Relaxed point defects in Sn2NaI3Br2 (Cmcm)

Each is one defect in a periodic cell, named by the atoms that it adds and removes. Nearby atoms may have rearranged, and its site needn't be the most stable one. Unless it was free, the lattice is the bulk crystal's, which may come from another functional.

One Sn vacancy (Br16I24Na8Sn15), relaxed in r2SCAN:
63
Lattice="-12.7322 0 0 -12.7322 13.7032 0 -12.7322 0 -15.0338" pbc="T T T"
Sn -28.604 8.784 -14.315
Sn -22.325 8.784 -14.315
Sn -19.098 2.125 -14.183
I -22.288 2.189 -14.165
I -15.909 2.189 -14.165
I -25.464 8.846 -14.166
I -31.83 8.898 -14.138
Br -28.618 6.136 -13.358
Br -22.311 6.136 -13.358
Br -31.83 12.925 -13.223
Br -25.464 12.9 -13.166
Na -22.342 3.901 -11.343
Na -15.854 3.901 -11.343
Na -31.83 10.669 -11.281
Na -25.464 10.678 -11.333
I -12.732 3.308 -11.234
I -19.098 3.55 -11.246
I -28.658 10.01 -11.237
I -22.27 10.01 -11.237
Br -22.28 6.12 -9.259
Br -15.917 6.12 -9.259
Br -31.83 12.928 -9.313
Br -25.464 12.928 -9.314
Sn -12.732 2.004 -8.563
I -15.925 2.117 -8.479
I -9.54 2.117 -8.479
Sn -19.098 2.003 -8.415
I -25.464 8.834 -8.447
Sn -22.305 8.77 -8.354
Sn -15.891 8.77 -8.354
I -19.098 8.861 -8.396
Sn -19.098 11.749 -6.687
I -19.098 4.712 -6.576
Sn -22.309 4.824 -6.622
Sn -15.887 4.824 -6.622
I -28.648 11.654 -6.628
I -22.28 11.654 -6.628
Sn -25.464 11.804 -6.605
I -12.732 4.722 -6.518
Br -6.366 0.7 -5.779
Br -12.732 0.631 -5.692
Br -22.285 7.583 -5.716
Br -15.912 7.583 -5.716
I -15.932 3.282 -3.798
I -9.532 3.282 -3.798
Na -12.732 2.826 -3.698
Na -6.366 2.915 -3.75
Na -22.306 9.892 -3.742
Na -15.89 9.892 -3.742
I -19.098 10.543 -3.747
I -25.464 10.644 -3.725
Br -15.971 7.71 -1.787
Br -9.493 7.71 -1.787
Br -6.366 0.72 -1.731
Br -12.732 0.846 -1.554
I -12.732 4.869 -1.147
I -6.366 4.727 -0.951
Sn -15.795 4.665 -0.823
Sn -9.669 4.665 -0.823
I -22.278 11.735 -0.837
I -15.918 11.735 -0.837
Sn -19.098 11.81 -0.734
Sn -12.732 12.114 -0.647
